Relaxed structures: Fm-3m Au(111) on Pnma PbCl2(001)

9 cells of Au(111) on 2 of PbCl2(001), with [1-10] along [1-10]; the film is strained by +3.7% and +0.2% in the plane and −2.6% along its normal. The learned potential PET-MAD placed the film on the substrate, for up to three pairs of terminations. DFT then relaxed up to 6 Å on each side of the interface, with the rest of the substrate held and the rest of the film rigid, and the same atoms of each slab alone.

The interface (Au45Cl32Pb16), relaxed in r2SCAN+rVV10:
93
Lattice="4.524 7.5669 0 -4.524 7.5669 0 0 0 43.2" pbc="T T F"
Cl -1.133 7.47 7.467
Cl 3.391 7.47 7.467
Cl 1.132 2.604 8.121
Cl 1.132 10.171 8.121
Pb -3.395 5.754 8.223
Pb 1.129 5.754 8.223
Cl -1.134 4.725 9.659
Pb -1.131 9.331 9.655
Pb 3.393 9.331 9.655
Cl -1.134 12.292 9.659
Cl -3.392 7.31 10.444
Cl 1.132 7.31 10.444
Cl 1.132 3.644 12.057
Cl 1.133 11.211 12.057
Pb -1.131 5.584 12.636
Pb -1.131 13.151 12.636
Cl -1.131 8.643 12.834
Cl 3.393 8.643 12.834
Cl -3.393 6.49 14.192
Cl 1.131 6.49 14.192
Pb 1.131 1.983 14.389
Pb 1.131 9.55 14.389
Cl -1.131 3.947 14.982
Cl -1.131 11.514 14.982
Cl -1.131 7.73 16.572
Cl 3.393 7.73 16.572
Pb -3.393 5.766 17.164
Pb 1.131 5.766 17.164
Cl 1.131 2.707 17.361
Cl 1.131 10.274 17.361
Cl -1.131 4.86 18.719
Cl -1.131 12.427 18.719
Pb -1.131 9.367 18.917
Pb 3.393 9.367 18.917
Cl -3.395 7.406 19.492
Cl 1.132 7.406 19.506
Cl 1.123 3.576 21.094
Cl 1.131 11.115 21.051
Pb -1.139 5.498 21.691
Pb -1.141 13.087 21.687
Cl -1.16 8.488 21.903
Cl 3.414 8.497 21.902
Cl 1.133 6.317 23.384
Pb 1.124 9.302 23.423
Cl -3.406 6.387 23.47
Pb -3.39 9.34 23.511
Cl -1.207 3.723 23.89
Cl -1.064 11.289 23.872
Au -3.49 6.526 26.343
Au -0.447 1.437 26.384
Au -1.978 4.012 26.447
Au -0.458 6.573 26.399
Au 2.521 6.56 26.39
Au -2.019 9.012 26.377
Au 1.04 9.038 26.375
Au -0.482 11.577 26.446
Au 1.038 3.982 26.479
Au 1.033 2.264 28.726
Au -0.476 4.819 28.714
Au 2.545 4.815 28.714
Au -1.995 7.3 28.703
Au 1.036 7.32 28.723
Au 4.06 7.296 28.701
Au -0.479 9.828 28.698
Au 2.547 9.831 28.702
Au 1.034 12.357 28.68
Au -0.474 3.071 30.984
Au -1.981 5.593 30.984
Au 1.034 5.593 30.984
Au -3.49 8.115 30.984
Au -0.473 8.115 30.984
Au 2.542 8.115 30.984
Au -1.981 10.637 30.984
Au 1.035 10.637 30.984
Au -0.474 13.16 30.984
Au -0.472 1.374 33.286
Au -1.98 3.896 33.286
Au 1.036 3.896 33.286
Au -3.488 6.418 33.286
Au -0.472 6.418 33.286
Au 2.544 6.418 33.286
Au -1.98 8.941 33.286
Au 1.036 8.941 33.286
Au -0.472 11.463 33.286
Au 1.037 2.206 35.64
Au -0.471 4.729 35.64
Au 2.545 4.729 35.64
Au -1.979 7.251 35.64
Au 1.037 7.251 35.64
Au 4.053 7.251 35.64
Au -0.471 9.773 35.64
Au 2.545 9.773 35.64
Au 1.037 12.296 35.64

The strained slab of Fm-3m Au(111) alone (Au45), relaxed in r2SCAN+rVV10:
45
Lattice="4.524 7.5669 0 -4.524 7.5669 0 0 0 22.4" pbc="T T F"
Au -0.474 1.524 6.62
Au -1.983 4.046 6.62
Au 1.034 4.046 6.62
Au -3.492 6.569 6.62
Au -0.474 6.567 6.62
Au 2.54 6.57 6.62
Au -1.982 9.09 6.62
Au 1.031 9.092 6.62
Au -0.476 11.614 6.62
Au 1.033 2.296 8.922
Au -0.475 4.818 8.922
Au 2.541 4.819 8.923
Au -1.983 7.34 8.922
Au 1.033 7.342 8.923
Au 4.049 7.341 8.923
Au -0.475 9.864 8.923
Au 2.541 9.863 8.922
Au 1.033 12.385 8.922
Au -0.474 3.091 11.199
Au -1.983 5.613 11.199
Au 1.034 5.613 11.199
Au -3.491 8.136 11.199
Au -0.475 8.136 11.199
Au 2.542 8.136 11.199
Au -1.982 10.658 11.199
Au 1.034 10.658 11.199
Au -0.475 13.18 11.199
Au -0.473 1.394 13.501
Au -1.981 3.917 13.501
Au 1.035 3.917 13.501
Au -3.489 6.439 13.501
Au -0.473 6.439 13.501
Au 2.543 6.439 13.501
Au -1.981 8.961 13.501
Au 1.035 8.961 13.501
Au -0.473 11.484 13.501
Au 1.036 2.227 15.855
Au -0.472 4.749 15.855
Au 2.544 4.749 15.855
Au -1.98 7.272 15.855
Au 1.036 7.272 15.855
Au 4.052 7.272 15.855
Au -0.472 9.794 15.855
Au 2.544 9.794 15.855
Au 1.036 12.316 15.855
